Relaxed structures from a DFT study of the etch step SF6(g) → F (on 1 Al) + SF5 (on 2 Ru), where the SF5 is held only through its F, with no bond from its S to the surface (SF6 breaking its S-F bond) on bare RuAl(110)

They can include metastable forms and reference structures, such as a clean host or a free molecule. Learned potentials proposed many of the starting structures, and made any amorphous part.

A slab (Al32F6Ru32S, net moment 0.1 μB), relaxed in r2SCAN+rVV10 with the first 32 atoms held:
71
Lattice="11.9071 0 0 -5.9535 8.4196 0 0 0 25" pbc="T T F"
Al 1.488 0 6
Al 4.465 0 6
Al 7.442 0 6
Al 10.419 0 6
Ru 0 2.105 6
Ru 2.977 2.105 6
Ru 5.954 2.105 6
Ru 8.93 2.105 6
Al -1.488 4.21 6
Al 1.488 4.21 6
Al 4.465 4.21 6
Al 7.442 4.21 6
Ru -2.977 6.315 6
Ru 0 6.315 6
Ru 2.977 6.315 6
Ru 5.954 6.315 6
Ru 0 0 8.105
Ru 2.977 0 8.105
Ru 5.954 0 8.105
Ru 8.93 0 8.105
Al -1.488 2.105 8.105
Al 1.488 2.105 8.105
Al 4.465 2.105 8.105
Al 7.442 2.105 8.105
Ru -2.977 4.21 8.105
Ru 0 4.21 8.105
Ru 2.977 4.21 8.105
Ru 5.954 4.21 8.105
Al -4.465 6.315 8.105
Al -1.488 6.315 8.105
Al 1.488 6.315 8.105
Al 4.465 6.315 8.105
Al 1.489 0 10.191
Al 4.465 0 10.19
Al 7.442 0 10.19
Al 10.418 0 10.19
Ru 0 2.106 10.195
Ru 2.977 2.106 10.194
Ru 5.951 2.105 10.191
Ru 8.932 2.106 10.19
Al -1.49 4.21 10.195
Al 1.488 4.21 10.189
Al 4.467 4.21 10.194
Al 7.442 4.21 10.194
Ru -2.976 6.314 10.192
Ru 0 6.314 10.194
Ru 2.976 6.313 10.194
Ru 5.952 6.314 10.192
Ru 2.98 0.001 12.293
Ru 5.951 -0.001 12.292
Ru 8.932 0 12.292
Ru 11.904 0.002 12.292
Al -1.489 2.108 12.283
Al 1.489 2.101 12.284
Al 4.466 2.107 12.283
Al 7.441 2.098 12.265
Ru 0.006 4.209 12.294
Ru 2.972 4.21 12.292
Ru 5.956 4.21 12.298
Ru 8.927 4.21 12.298
Al -4.466 6.323 12.27
Al -1.488 6.312 12.283
Al 1.488 6.318 12.284
Al 4.465 6.314 12.282
F 8.568 4.248 15.301
F 6.33 4.276 15.306
F 7.425 2.373 15.695
S 7.445 3.814 16.331
F 7.465 5.259 16.952
F 6.328 3.384 17.349
F 8.557 3.356 17.343

A slab (Al32F6Ru32S), relaxed in r2SCAN+rVV10 with the first 32 atoms held:
71
Lattice="11.9071 0 0 -5.9535 8.4196 0 0 0 25" pbc="T T F"
Al 1.488 0 6
Al 4.465 0 6
Al 7.442 0 6
Al 10.419 0 6
Ru 0 2.105 6
Ru 2.977 2.105 6
Ru 5.954 2.105 6
Ru 8.93 2.105 6
Al -1.488 4.21 6
Al 1.488 4.21 6
Al 4.465 4.21 6
Al 7.442 4.21 6
Ru -2.977 6.315 6
Ru 0 6.315 6
Ru 2.977 6.315 6
Ru 5.954 6.315 6
Ru 0 0 8.105
Ru 2.977 0 8.105
Ru 5.954 0 8.105
Ru 8.93 0 8.105
Al -1.488 2.105 8.105
Al 1.488 2.105 8.105
Al 4.465 2.105 8.105
Al 7.442 2.105 8.105
Ru -2.977 4.21 8.105
Ru 0 4.21 8.105
Ru 2.977 4.21 8.105
Ru 5.954 4.21 8.105
Al -4.465 6.315 8.105
Al -1.488 6.315 8.105
Al 1.488 6.315 8.105
Al 4.465 6.315 8.105
Al 1.488 0 10.19
Al 4.466 0 10.19
Al 7.441 0 10.191
Al 10.419 0 10.19
Ru -0.002 2.106 10.192
Ru 2.978 2.105 10.192
Ru 5.954 2.106 10.194
Ru 8.93 2.105 10.194
Al -1.488 4.21 10.194
Al 1.49 4.21 10.193
Al 4.463 4.21 10.196
Al 7.443 4.21 10.189
Ru -2.977 6.314 10.194
Ru -0.002 6.313 10.191
Ru 2.978 6.314 10.192
Ru 5.954 6.313 10.194
Ru 2.98 -0.001 12.292
Ru 5.95 0.001 12.293
Ru 8.933 0 12.292
Al -1.488 2.107 12.284
Al 1.488 2.097 12.27
Al 4.465 2.109 12.282
Al 7.442 2.1 12.284
Ru 0.002 4.209 12.296
Ru 2.972 4.21 12.301
Ru 5.962 4.21 12.293
Ru 8.926 4.209 12.294
Al -4.464 6.319 12.284
Al -1.488 6.312 12.282
Al 1.488 6.322 12.267
Al 4.465 6.311 12.282
Ru 5.951 8.418 12.293
F 2.724 4.074 15.237
F 0.492 4.195 15.367
F 1.735 5.994 15.798
S 1.687 4.519 16.351
F 1.64 3.041 16.887
F 2.879 4.841 17.324
F 0.658 4.96 17.454
